Relaxed structures from a DFT study of these cases:
- a 2-atom Ti cluster on Si(111), with one H on each top Si atom
- a single Ti adatom on Si(111), with one H on each top Si atom
- a 3-atom Ti cluster on Si(111), with one H on each top Si atom

They can include metastable forms and reference structures, such as a clean host or a free molecule. Learned potentials proposed many of the starting structures, and made any amorphous part.

A slab (H18Si54Ti, net moment 4 μB), relaxed in r2SCAN+rVV10 with the first 27 atoms held:
73
Lattice="11.531 0 0 -5.7655 9.9861 0 0 0 28.5" pbc="T T F"
H 1.922 1.11 2
H 5.766 1.11 2
H 9.609 1.11 2
H 0 4.438 2
H 3.844 4.438 2
H 7.687 4.438 2
H -1.922 7.767 2
H 1.922 7.767 2
H 5.766 7.767 2
Si 1.922 1.11 3.496
Si 5.766 1.11 3.496
Si 9.609 1.11 3.496
Si 0 4.438 3.496
Si 3.844 4.438 3.496
Si 7.687 4.438 3.496
Si -1.922 7.767 3.496
Si 1.922 7.767 3.496
Si 5.766 7.767 3.496
Si 0 0 4.28
Si 3.844 0 4.28
Si 7.687 0 4.28
Si -1.922 3.329 4.28
Si 1.922 3.329 4.28
Si 5.766 3.329 4.28
Si -3.844 6.657 4.28
Si 0 6.657 4.28
Si 3.844 6.657 4.28
Si 3.839 0.005 6.635
Si 7.682 0.003 6.64
Si 11.528 0.002 6.631
Si 1.918 3.32 6.629
Si 5.758 3.333 6.64
Si 9.604 3.332 6.64
Si -0.014 6.666 6.63
Si 3.849 6.665 6.629
Si 7.68 6.659 6.635
Si -0.006 2.22 7.43
Si 3.834 2.222 7.438
Si 7.677 2.225 7.435
Si -1.932 5.554 7.438
Si 1.916 5.551 7.366
Si 5.758 5.555 7.439
Si -3.851 8.881 7.431
Si -0.01 8.882 7.438
Si 3.84 8.881 7.43
Si 1.904 5.558 9.698
Si -0.013 2.225 9.791
Si 3.825 2.221 9.799
Si 7.67 2.229 9.794
Si -1.944 5.567 9.799
Si 5.754 5.563 9.799
Si -3.863 8.888 9.79
Si -0.028 8.886 9.8
Si 3.832 8.885 9.791
Si -0.008 4.461 10.506
Si 3.812 4.457 10.505
Si 1.898 7.763 10.506
Si 1.901 1.119 10.571
Si 5.75 1.122 10.574
Si 9.589 1.121 10.567
Si 7.669 4.446 10.575
Si -1.948 7.782 10.573
Si 5.747 7.78 10.571
H 1.891 1.12 12.069
H 5.745 1.122 12.071
H 9.589 1.121 12.064
H 7.667 4.449 12.071
H 3.65 4.55 12.075
H 0.16 4.557 12.071
H 1.899 7.569 12.071
H -1.952 7.784 12.07
H 5.741 7.788 12.069
Ti 1.918 5.55 12.413

A slab (H18Si54Ti, net moment 4 μB), relaxed in r2SCAN+rVV10 with the first 27 atoms held:
73
Lattice="11.531 0 0 -5.7655 9.9861 0 0 0 28.5" pbc="T T F"
H 1.922 1.11 2
H 5.766 1.11 2
H 9.609 1.11 2
H 0 4.438 2
H 3.844 4.438 2
H 7.687 4.438 2
H -1.922 7.767 2
H 1.922 7.767 2
H 5.766 7.767 2
Si 1.922 1.11 3.496
Si 5.766 1.11 3.496
Si 9.609 1.11 3.496
Si 0 4.438 3.496
Si 3.844 4.438 3.496
Si 7.687 4.438 3.496
Si -1.922 7.767 3.496
Si 1.922 7.767 3.496
Si 5.766 7.767 3.496
Si 0 0 4.28
Si 3.844 0 4.28
Si 7.687 0 4.28
Si -1.922 3.329 4.28
Si 1.922 3.329 4.28
Si 5.766 3.329 4.28
Si -3.844 6.657 4.28
Si 0 6.657 4.28
Si 3.844 6.657 4.28
Si 0.005 0.003 6.637
Si 3.841 0.002 6.649
Si 7.674 0.004 6.638
Si 1.922 3.323 6.637
Si 5.761 3.324 6.637
Si 9.606 3.33 6.641
Si -3.842 6.663 6.637
Si -0.01 6.666 6.637
Si 3.839 6.66 6.635
Si -0.006 2.222 7.439
Si 7.68 2.223 7.439
Si 1.905 5.547 7.409
Si 5.766 5.548 7.409
Si -1.929 5.552 7.439
Si 3.836 8.892 7.409
Si 3.84 2.225 7.456
Si -3.851 8.877 7.456
Si -0.007 8.881 7.46
Si -0.012 2.226 9.802
Si 3.832 2.237 9.832
Si 7.674 2.227 9.802
Si -1.935 5.555 9.802
Si 1.901 5.555 9.762
Si 5.76 5.552 9.762
Si -3.865 8.877 9.832
Si -0.015 8.885 9.834
Si 3.828 8.891 9.762
Si 3.825 4.492 10.544
Si 1.938 7.758 10.538
Si 5.709 7.756 10.545
Si 1.901 1.122 10.593
Si 5.754 1.126 10.594
Si 9.592 1.114 10.57
Si -0.013 4.45 10.57
Si 7.668 4.449 10.569
Si -1.942 7.769 10.594
H 1.886 1.13 12.092
H 5.764 1.135 12.094
H 9.589 1.095 12.07
H 0.002 4.462 12.07
H 7.643 4.463 12.07
H 3.81 4.617 12.094
H 1.992 7.725 12.095
H 5.59 7.702 12.094
H -1.945 7.756 12.093
Ti 3.752 6.701 12.666

A slab (H18Si54Ti, net moment 4 μB), relaxed in r2SCAN+rVV10 with the first 27 atoms held:
73
Lattice="11.531 0 0 -5.7655 9.9861 0 0 0 28.5" pbc="T T F"
H 1.922 1.11 2
H 5.766 1.11 2
H 9.609 1.11 2
H 0 4.438 2
H 3.844 4.438 2
H 7.687 4.438 2
H -1.922 7.767 2
H 1.922 7.767 2
H 5.766 7.767 2
Si 1.922 1.11 3.496
Si 5.766 1.11 3.496
Si 9.609 1.11 3.496
Si 0 4.438 3.496
Si 3.844 4.438 3.496
Si 7.687 4.438 3.496
Si -1.922 7.767 3.496
Si 1.922 7.767 3.496
Si 5.766 7.767 3.496
Si 0 0 4.28
Si 3.844 0 4.28
Si 7.687 0 4.28
Si -1.922 3.329 4.28
Si 1.922 3.329 4.28
Si 5.766 3.329 4.28
Si -3.844 6.657 4.28
Si 0 6.657 4.28
Si 3.844 6.657 4.28
Si 0 0 6.63
Si -1.915 3.332 6.628
Si 1.916 3.332 6.628
Si 5.766 3.329 6.619
Si -3.838 6.661 6.628
Si 0 6.657 6.631
Si 3.838 6.661 6.628
Si -1.922 9.979 6.628
Si 1.923 9.979 6.628
Si 0 2.219 7.409
Si 3.845 2.22 7.372
Si 7.687 2.22 7.372
Si -1.922 5.548 7.409
Si 1.922 5.548 7.408
Si 5.765 5.547 7.372
Si -3.843 8.876 7.409
Si 0 8.876 7.409
Si 3.844 8.876 7.409
Si 3.816 2.203 9.7
Si 7.716 2.203 9.7
Si 5.766 5.58 9.7
Si 0 2.212 9.76
Si -1.87 5.577 9.766
Si 1.869 5.578 9.764
Si 0.001 8.817 9.766
Si -3.849 8.88 9.76
Si 3.85 8.88 9.76
Si 5.765 1.046 10.391
Si 3.788 4.471 10.386
Si 7.742 4.47 10.391
Si 1.922 1.109 10.523
Si 9.61 1.109 10.523
Si 0.001 4.414 10.545
Si -1.942 7.779 10.545
Si 1.943 7.779 10.545
Si 5.766 7.767 10.523
Ti 5.764 3.33 11.345
H 5.763 1.311 11.944
H 4.017 4.338 11.94
H 7.512 4.339 11.944
H 1.95 1.125 12.018
H 9.582 1.125 12.019
H 0.003 4.432 12.04
H 5.766 7.736 12.019
H -1.926 7.77 12.04
H 1.929 7.768 12.04

A slab (H18Si54Ti, net moment 3.4 μB), relaxed in PBEsol with the first 27 atoms held:
73
Lattice="11.531 0 0 -5.7655 9.9861 0 0 0 28.5" pbc="T T F"
H 1.922 1.11 2
H 5.766 1.11 2
H 9.609 1.11 2
H 0 4.438 2
H 3.844 4.438 2
H 7.687 4.438 2
H -1.922 7.767 2
H 1.922 7.767 2
H 5.766 7.767 2
Si 1.922 1.11 3.496
Si 5.766 1.11 3.496
Si 9.609 1.11 3.496
Si 0 4.438 3.496
Si 3.844 4.438 3.496
Si 7.687 4.438 3.496
Si -1.922 7.767 3.496
Si 1.922 7.767 3.496
Si 5.766 7.767 3.496
Si 0 0 4.28
Si 3.844 0 4.28
Si 7.687 0 4.28
Si -1.922 3.329 4.28
Si 1.922 3.329 4.28
Si 5.766 3.329 4.28
Si -3.844 6.657 4.28
Si 0 6.657 4.28
Si 3.844 6.657 4.28
Si 0 0 6.627
Si -1.913 3.332 6.624
Si 1.914 3.332 6.625
Si 5.766 3.329 6.615
Si -3.836 6.663 6.624
Si 0 6.657 6.631
Si 3.836 6.663 6.624
Si -1.923 9.978 6.625
Si 1.923 9.977 6.624
Si 0 2.219 7.403
Si 3.844 2.219 7.356
Si 7.688 2.219 7.355
Si -1.924 5.547 7.407
Si 1.924 5.547 7.407
Si 5.766 5.549 7.355
Si -3.844 8.877 7.403
Si 0 8.878 7.407
Si 3.844 8.877 7.403
Si 3.812 2.201 9.676
Si 7.718 2.201 9.675
Si 5.765 5.583 9.675
Si -3.854 8.882 9.75
Si 0 2.207 9.75
Si -1.864 5.581 9.765
Si 1.864 5.581 9.764
Si 0 8.809 9.764
Si 3.854 8.882 9.75
Si 5.765 1.051 10.352
Si 3.793 4.467 10.351
Si 7.737 4.467 10.351
Si 1.924 1.111 10.51
Si 9.606 1.111 10.51
Si 0 4.404 10.542
Si -1.951 7.784 10.542
Si 1.951 7.784 10.542
Si 5.765 7.764 10.51
Ti 5.765 3.328 11.266
H 5.766 1.395 11.915
H 4.091 4.295 11.915
H 7.439 4.295 11.915
H 1.957 1.13 12.017
H 9.574 1.13 12.016
H 0 4.424 12.048
H 5.766 7.726 12.016
H -1.934 7.774 12.048
H 1.934 7.774 12.048

A slab (H18Si54Ti, net moment 3.9 μB), relaxed in rev-vdW-DF2 with the first 27 atoms held:
73
Lattice="11.531 0 0 -5.7655 9.9861 0 0 0 28.5" pbc="T T F"
H 1.922 1.11 2
H 5.766 1.11 2
H 9.609 1.11 2
H 0 4.438 2
H 3.844 4.438 2
H 7.687 4.438 2
H -1.922 7.767 2
H 1.922 7.767 2
H 5.766 7.767 2
Si 1.922 1.11 3.496
Si 5.766 1.11 3.496
Si 9.609 1.11 3.496
Si 0 4.438 3.496
Si 3.844 4.438 3.496
Si 7.687 4.438 3.496
Si -1.922 7.767 3.496
Si 1.922 7.767 3.496
Si 5.766 7.767 3.496
Si 0 0 4.28
Si 3.844 0 4.28
Si 7.687 0 4.28
Si -1.922 3.329 4.28
Si 1.922 3.329 4.28
Si 5.766 3.329 4.28
Si -3.844 6.657 4.28
Si 0 6.657 4.28
Si 3.844 6.657 4.28
Si 0 0 6.639
Si -1.915 3.332 6.636
Si 1.915 3.332 6.636
Si 5.766 3.329 6.627
Si -3.838 6.662 6.636
Si 0 6.657 6.638
Si 3.838 6.662 6.636
Si -1.923 9.979 6.636
Si 1.923 9.979 6.636
Si 0 2.219 7.427
Si 3.845 2.22 7.386
Si 7.686 2.22 7.387
Si -1.922 5.548 7.426
Si 1.922 5.548 7.426
Si 5.766 5.547 7.387
Si -3.843 8.877 7.427
Si 0 8.877 7.426
Si 3.844 8.877 7.427
Si 3.817 2.204 9.719
Si 7.713 2.204 9.72
Si 5.765 5.579 9.719
Si 0 2.21 9.785
Si -1.864 5.581 9.792
Si 1.864 5.581 9.792
Si 0 8.81 9.792
Si -3.852 8.881 9.785
Si 3.852 8.881 9.785
Si 5.765 1.045 10.408
Si 3.788 4.471 10.41
Si 7.743 4.471 10.409
Si 1.925 1.111 10.555
Si 9.606 1.111 10.556
Si 0 4.41 10.584
Si -1.947 7.781 10.584
Si 1.947 7.781 10.584
Si 5.766 7.763 10.556
Ti 5.765 3.329 11.366
H 5.765 1.34 11.976
H 4.044 4.322 11.978
H 7.488 4.323 11.976
H 1.954 1.128 12.061
H 9.577 1.128 12.061
H 0 4.43 12.089
H 5.766 7.731 12.061
H -1.929 7.771 12.089
H 1.929 7.771 12.089

A slab (H18Si54Ti2, net moment 2 μB), relaxed in r2SCAN+rVV10 with the first 27 atoms held:
74
Lattice="11.531 0 0 -5.7655 9.9861 0 0 0 28.5" pbc="T T F"
H 1.922 1.11 2
H 5.766 1.11 2
H 9.609 1.11 2
H 0 4.438 2
H 3.844 4.438 2
H 7.687 4.438 2
H -1.922 7.767 2
H 1.922 7.767 2
H 5.766 7.767 2
Si 1.922 1.11 3.496
Si 5.766 1.11 3.496
Si 9.609 1.11 3.496
Si 0 4.438 3.496
Si 3.844 4.438 3.496
Si 7.687 4.438 3.496
Si -1.922 7.767 3.496
Si 1.922 7.767 3.496
Si 5.766 7.767 3.496
Si 0 0 4.28
Si 3.844 0 4.28
Si 7.687 0 4.28
Si -1.922 3.329 4.28
Si 1.922 3.329 4.28
Si 5.766 3.329 4.28
Si -3.844 6.657 4.28
Si 0 6.657 4.28
Si 3.844 6.657 4.28
Si 11.526 0.005 6.645
Si -1.902 3.337 6.635
Si 1.907 3.335 6.637
Si 5.753 3.364 6.616
Si 0.008 6.65 6.626
Si 3.834 6.665 6.639
Si 7.678 6.666 6.638
Si -1.924 9.975 6.624
Si 1.916 9.976 6.627
Si 7.676 2.235 7.334
Si 3.846 2.219 7.358
Si 1.921 5.548 7.449
Si -1.926 5.56 7.417
Si 5.755 5.569 7.45
Si -3.849 8.887 7.445
Si -0.007 8.865 7.408
Si -0.002 2.215 7.478
Si 3.837 8.885 7.451
Si 7.65 2.169 9.651
Si 3.847 2.308 9.671
Si 1.953 5.522 9.807
Si 5.683 5.513 9.809
Si -1.923 5.553 9.769
Si -3.846 8.893 9.81
Si -0.004 8.887 9.751
Si 3.824 8.865 9.82
Si -0.01 2.234 9.864
Si 7.666 4.409 10.43
Si 9.546 1.125 10.534
Si 1.984 1.16 10.523
Si -1.92 7.777 10.544
Si 5.722 1.099 10.555
Si -0.004 4.472 10.568
Si 1.889 7.754 10.552
Si 5.763 7.754 10.565
Si 3.81 4.427 10.75
H 9.302 1.25 12.043
H 2.182 1.252 12.04
H 7.818 4.286 11.993
H -1.904 7.776 12.04
H 1.866 7.782 12.048
H -0.034 4.499 12.064
H 5.758 7.761 12.062
Ti 7.026 2.478 12.247
Ti 4.514 2.455 12.291
H 5.756 3.726 12.655
H 5.799 1.839 13.516

A slab (H18Si54Ti2, net moment 2 μB), relaxed in r2SCAN+rVV10 with the first 27 atoms held:
74
Lattice="11.531 0 0 -5.7655 9.9861 0 0 0 28.5" pbc="T T F"
H 1.922 1.11 2
H 5.766 1.11 2
H 9.609 1.11 2
H 0 4.438 2
H 3.844 4.438 2
H 7.687 4.438 2
H -1.922 7.767 2
H 1.922 7.767 2
H 5.766 7.767 2
Si 1.922 1.11 3.496
Si 5.766 1.11 3.496
Si 9.609 1.11 3.496
Si 0 4.438 3.496
Si 3.844 4.438 3.496
Si 7.687 4.438 3.496
Si -1.922 7.767 3.496
Si 1.922 7.767 3.496
Si 5.766 7.767 3.496
Si 0 0 4.28
Si 3.844 0 4.28
Si 7.687 0 4.28
Si -1.922 3.329 4.28
Si 1.922 3.329 4.28
Si 5.766 3.329 4.28
Si -3.844 6.657 4.28
Si 0 6.657 4.28
Si 3.844 6.657 4.28
Si 3.852 0.002 6.639
Si 7.672 0.01 6.63
Si 5.762 3.338 6.627
Si 9.589 3.344 6.617
Si 1.933 3.351 6.629
Si -3.831 6.647 6.644
Si -0.005 6.647 6.646
Si 3.819 6.635 6.643
Si -5.746 9.972 6.62
Si -0.007 2.222 7.313
Si 3.845 2.227 7.422
Si 7.675 2.23 7.418
Si 5.76 5.559 7.427
Si -3.832 8.869 7.436
Si 0 8.868 7.445
Si 3.842 8.878 7.359
Si -1.916 5.54 7.478
Si 1.896 5.548 7.507
Si -0.005 2.343 9.609
Si 3.804 8.928 9.689
Si 3.862 2.243 9.777
Si 7.683 2.237 9.768
Si -1.848 5.464 9.85
Si 5.753 5.542 9.786
Si -3.828 8.884 9.801
Si -0.007 8.877 9.811
Si 1.822 5.478 9.9
Si 1.871 1.175 10.394
Si 9.632 1.196 10.529
Si 1.937 7.764 10.544
Si 5.723 7.798 10.452
Si 5.772 1.117 10.555
Si 3.824 4.454 10.571
Si 7.686 4.452 10.561
Si -1.918 7.72 10.57
Si -0.027 4.326 10.899
H 1.787 1.386 11.957
H 5.58 7.796 12.011
H 5.773 1.134 12.051
H 3.882 4.414 12.066
H 7.646 4.42 12.056
H -1.929 7.768 12.066
H 2.07 7.928 12.051
Ti -0.133 1.754 12.217
Ti 4.487 9.477 12.31
H 0.396 0.068 12.775
H 10.194 0.994 13.434

A slab (H18Si54Ti2), relaxed in r2SCAN+rVV10 with the first 27 atoms held:
74
Lattice="11.531 0 0 -5.7655 9.9861 0 0 0 28.5" pbc="T T F"
H 1.922 1.11 2
H 5.766 1.11 2
H 9.609 1.11 2
H 0 4.438 2
H 3.844 4.438 2
H 7.687 4.438 2
H -1.922 7.767 2
H 1.922 7.767 2
H 5.766 7.767 2
Si 1.922 1.11 3.496
Si 5.766 1.11 3.496
Si 9.609 1.11 3.496
Si 0 4.438 3.496
Si 3.844 4.438 3.496
Si 7.687 4.438 3.496
Si -1.922 7.767 3.496
Si 1.922 7.767 3.496
Si 5.766 7.767 3.496
Si 0 0 4.28
Si 3.844 0 4.28
Si 7.687 0 4.28
Si -1.922 3.329 4.28
Si 1.922 3.329 4.28
Si 5.766 3.329 4.28
Si -3.844 6.657 4.28
Si 0 6.657 4.28
Si 3.844 6.657 4.28
Si 3.814 0.007 6.626
Si 7.689 0.041 6.619
Si 1.915 3.312 6.629
Si 5.753 3.336 6.636
Si -1.921 3.351 6.641
Si -0.008 6.643 6.624
Si 3.837 6.64 6.634
Si -3.837 6.665 6.646
Si -5.733 9.982 6.645
Si -0.003 8.891 7.309
Si 3.84 8.887 7.348
Si -0.018 2.215 7.437
Si 3.835 2.22 7.437
Si 7.685 2.253 7.436
Si 1.91 5.527 7.415
Si 5.767 5.556 7.441
Si -1.925 5.565 7.474
Si -3.833 8.861 7.515
Si -0.118 8.879 9.606
Si 3.846 8.837 9.686
Si -0.013 2.193 9.801
Si 3.844 2.183 9.792
Si 7.603 2.226 9.79
Si 1.909 5.487 9.765
Si 5.765 5.533 9.803
Si -1.9 5.655 9.843
Si -3.735 8.839 9.914
Si 1.844 7.735 10.384
Si 9.552 1.077 10.487
Si 5.764 7.767 10.55
Si 1.912 1.102 10.582
Si -0.036 4.427 10.562
Si 3.842 4.413 10.553
Si 7.717 4.461 10.56
Si 5.73 1.08 10.669
Si -1.794 7.805 10.877
H 7.53 0.036 11.355
H 9.638 0.891 12.038
H 3.822 4.434 12.05
H 1.908 1.169 12.078
H 0.01 4.427 12.057
H 7.672 4.443 12.057
H 5.551 7.786 12.053
Ti 0.474 9.072 12.163
Ti 2.865 9.055 12.315
H 7.434 0.076 13.243
H 1.698 8.014 13.263

A slab (H18Si54Ti2), relaxed in r2SCAN+rVV10 with the first 27 atoms held:
74
Lattice="11.531 0 0 -5.7655 9.9861 0 0 0 28.5" pbc="T T F"
H 1.922 1.11 2
H 5.766 1.11 2
H 9.609 1.11 2
H 0 4.438 2
H 3.844 4.438 2
H 7.687 4.438 2
H -1.922 7.767 2
H 1.922 7.767 2
H 5.766 7.767 2
Si 1.922 1.11 3.496
Si 5.766 1.11 3.496
Si 9.609 1.11 3.496
Si 0 4.438 3.496
Si 3.844 4.438 3.496
Si 7.687 4.438 3.496
Si -1.922 7.767 3.496
Si 1.922 7.767 3.496
Si 5.766 7.767 3.496
Si 0 0 4.28
Si 3.844 0 4.28
Si 7.687 0 4.28
Si -1.922 3.329 4.28
Si 1.922 3.329 4.28
Si 5.766 3.329 4.28
Si -3.844 6.657 4.28
Si 0 6.657 4.28
Si 3.844 6.657 4.28
Si -0.001 0.001 6.643
Si -1.89 3.334 6.627
Si 1.905 3.335 6.631
Si 5.76 3.364 6.613
Si 0.012 6.645 6.624
Si 3.842 6.655 6.64
Si 7.683 6.661 6.637
Si -1.919 9.975 6.623
Si 1.92 9.965 6.621
Si 3.845 2.224 7.336
Si 7.691 2.226 7.296
Si 1.926 5.543 7.444
Si -1.919 5.553 7.404
Si -3.842 8.881 7.429
Si -0.002 8.859 7.405
Si 3.844 8.876 7.436
Si 0.005 2.206 7.481
Si 5.765 5.564 7.455
Si 7.678 2.191 9.602
Si 3.837 2.298 9.641
Si 0.002 8.876 9.747
Si -1.915 5.544 9.755
Si 1.967 5.506 9.803
Si 5.687 5.51 9.823
Si -3.84 8.876 9.789
Si 3.828 8.859 9.801
Si 0.002 2.222 9.877
Si 5.742 1.125 10.428
Si 7.674 4.399 10.431
Si 2.005 1.131 10.509
Si 9.539 1.117 10.515
Si 1.902 7.742 10.535
Si -1.915 7.765 10.525
Si 5.768 7.753 10.547
Si 0.006 4.464 10.556
Si 3.824 4.404 10.765
H 2.252 1.186 12.023
H 9.243 1.212 12.025
H 7.927 4.2 11.956
H -1.9 7.761 12.021
H 1.888 7.777 12.032
H 5.77 7.778 12.044
H -0.029 4.502 12.052
Ti 7.077 2.389 12.224
Ti 4.527 2.421 12.255
H 5.82 3.642 12.58
H 5.831 1.681 13.449

A slab (H18Si54Ti2), relaxed in r2SCAN+rVV10 with the first 27 atoms held:
74
Lattice="11.531 0 0 -5.7655 9.9861 0 0 0 28.5" pbc="T T F"
H 1.922 1.11 2
H 5.766 1.11 2
H 9.609 1.11 2
H 0 4.438 2
H 3.844 4.438 2
H 7.687 4.438 2
H -1.922 7.767 2
H 1.922 7.767 2
H 5.766 7.767 2
Si 1.922 1.11 3.496
Si 5.766 1.11 3.496
Si 9.609 1.11 3.496
Si 0 4.438 3.496
Si 3.844 4.438 3.496
Si 7.687 4.438 3.496
Si -1.922 7.767 3.496
Si 1.922 7.767 3.496
Si 5.766 7.767 3.496
Si 0 0 4.28
Si 3.844 0 4.28
Si 7.687 0 4.28
Si -1.922 3.329 4.28
Si 1.922 3.329 4.28
Si 5.766 3.329 4.28
Si -3.844 6.657 4.28
Si 0 6.657 4.28
Si 3.844 6.657 4.28
Si 3.817 0.006 6.623
Si 7.695 0.04 6.614
Si -1.915 3.35 6.637
Si 1.918 3.31 6.626
Si 5.758 3.333 6.632
Si -0.002 6.642 6.619
Si 3.842 6.638 6.627
Si -3.832 6.662 6.643
Si -5.726 9.98 6.639
Si 0.004 8.889 7.295
Si 3.848 8.884 7.329
Si -0.011 2.21 7.426
Si 3.841 2.217 7.426
Si 7.693 2.25 7.422
Si 1.917 5.526 7.403
Si 5.774 5.553 7.425
Si -1.916 5.562 7.463
Si -3.826 8.857 7.507
Si -0.119 8.875 9.586
Si 1.913 5.487 9.748
Si 3.851 8.835 9.659
Si -0.007 2.19 9.788
Si 3.848 2.183 9.779
Si 7.615 2.231 9.773
Si 5.769 5.532 9.782
Si -1.892 5.646 9.828
Si -3.731 8.832 9.904
Si 1.852 7.738 10.351
Si 9.553 1.068 10.465
Si -0.024 4.419 10.54
Si 3.849 4.412 10.529
Si 7.723 4.462 10.533
Si 5.766 7.763 10.526
Si 1.92 1.096 10.561
Si 5.743 1.081 10.644
Si -1.785 7.792 10.858
H 7.551 0.008 11.271
H 9.645 0.878 12.014
H 0.031 4.419 12.035
H 3.833 4.437 12.026
H 7.681 4.442 12.03
H 5.541 7.779 12.028
H 1.919 1.166 12.057
Ti 0.484 9.066 12.111
Ti 2.881 9.054 12.27
H 7.443 0.09 13.17
H 1.712 8.026 13.226

A slab (H18Si54Ti2), relaxed in PBEsol with the first 27 atoms held:
74
Lattice="11.531 0 0 -5.7655 9.9861 0 0 0 28.5" pbc="T T F"
H 1.922 1.11 2
H 5.766 1.11 2
H 9.609 1.11 2
H 0 4.438 2
H 3.844 4.438 2
H 7.687 4.438 2
H -1.922 7.767 2
H 1.922 7.767 2
H 5.766 7.767 2
Si 1.922 1.11 3.496
Si 5.766 1.11 3.496
Si 9.609 1.11 3.496
Si 0 4.438 3.496
Si 3.844 4.438 3.496
Si 7.687 4.438 3.496
Si -1.922 7.767 3.496
Si 1.922 7.767 3.496
Si 5.766 7.767 3.496
Si 0 0 4.28
Si 3.844 0 4.28
Si 7.687 0 4.28
Si -1.922 3.329 4.28
Si 1.922 3.329 4.28
Si 5.766 3.329 4.28
Si -3.844 6.657 4.28
Si 0 6.657 4.28
Si 3.844 6.657 4.28
Si -0.001 0.004 6.643
Si -1.883 3.33 6.63
Si 1.901 3.328 6.633
Si 5.762 3.384 6.606
Si 0.011 6.626 6.621
Si -3.839 6.669 6.631
Si 3.832 6.664 6.63
Si -1.916 9.969 6.619
Si 1.917 9.964 6.618
Si 3.857 2.224 7.308
Si 7.684 2.231 7.271
Si -1.924 5.546 7.41
Si 1.931 5.536 7.441
Si 5.763 5.59 7.422
Si 0 8.842 7.378
Si -3.841 8.886 7.424
Si 3.844 8.882 7.433
Si 0.007 2.2 7.5
Si 7.696 2.194 9.573
Si 3.84 2.311 9.607
Si 0.009 8.832 9.71
Si -1.93 5.527 9.764
Si 1.979 5.485 9.799
Si 5.687 5.559 9.775
Si -3.825 8.892 9.78
Si 3.827 8.866 9.793
Si 0.001 2.217 9.903
Si 5.751 1.092 10.338
Si 7.623 4.394 10.396
Si 2.028 1.145 10.5
Si 9.524 1.117 10.514
Si 1.915 7.724 10.518
Si -1.915 7.756 10.51
Si 5.776 7.783 10.524
Si 0.006 4.465 10.554
Si 3.879 4.417 10.744
H 7.815 4.176 11.942
H 2.369 1.214 12.015
H 9.139 1.221 12.021
H -1.884 7.773 12.017
H 1.883 7.774 12.025
H 5.777 7.776 12.033
Ti 4.572 2.402 12.112
Ti 6.979 2.402 12.089
H -0.019 4.512 12.062
H 5.78 3.623 12.659
H 5.819 1.565 13.278

A slab (H18Si54Ti2), relaxed in rev-vdW-DF2 with the first 27 atoms held:
74
Lattice="11.531 0 0 -5.7655 9.9861 0 0 0 28.5" pbc="T T F"
H 1.922 1.11 2
H 5.766 1.11 2
H 9.609 1.11 2
H 0 4.438 2
H 3.844 4.438 2
H 7.687 4.438 2
H -1.922 7.767 2
H 1.922 7.767 2
H 5.766 7.767 2
Si 1.922 1.11 3.496
Si 5.766 1.11 3.496
Si 9.609 1.11 3.496
Si 0 4.438 3.496
Si 3.844 4.438 3.496
Si 7.687 4.438 3.496
Si -1.922 7.767 3.496
Si 1.922 7.767 3.496
Si 5.766 7.767 3.496
Si 0 0 4.28
Si 3.844 0 4.28
Si 7.687 0 4.28
Si -1.922 3.329 4.28
Si 1.922 3.329 4.28
Si 5.766 3.329 4.28
Si -3.844 6.657 4.28
Si 0 6.657 4.28
Si 3.844 6.657 4.28
Si -1.891 3.331 6.639
Si 1.907 3.331 6.643
Si 5.762 3.372 6.622
Si 0.011 6.637 6.635
Si -3.841 6.663 6.639
Si 3.834 6.658 6.64
Si -1.916 9.975 6.633
Si 1.918 9.967 6.632
Si -0.001 0.001 6.65
Si 7.687 2.229 7.324
Si 3.854 2.225 7.357
Si -1.921 5.548 7.429
Si 5.764 5.58 7.444
Si -3.84 8.881 7.439
Si -0.001 8.851 7.417
Si 3.844 8.876 7.447
Si 0.006 2.204 7.5
Si 1.928 5.538 7.464
Si 7.694 2.186 9.645
Si 3.84 2.304 9.675
Si -1.929 5.525 9.792
Si 1.973 5.488 9.833
Si 5.684 5.541 9.807
Si 0.004 8.844 9.765
Si -3.832 8.879 9.801
Si 3.831 8.854 9.814
Si 0.003 2.217 9.903
Si 5.75 1.103 10.435
Si 2.006 1.127 10.537
Si 9.55 1.101 10.55
Si 7.628 4.398 10.457
Si 0.003 4.457 10.593
Si 1.914 7.728 10.564
Si -1.921 7.752 10.555
Si 5.775 7.767 10.563
Si 3.866 4.423 10.799
H 7.851 4.208 11.994
H 2.26 1.168 12.056
H 9.255 1.175 12.062
H -0.025 4.492 12.1
H -1.905 7.763 12.062
H 1.897 7.772 12.071
H 5.776 7.769 12.071
Ti 6.953 2.433 12.238
Ti 4.601 2.443 12.25
H 5.786 3.677 12.85
H 5.819 1.585 13.463
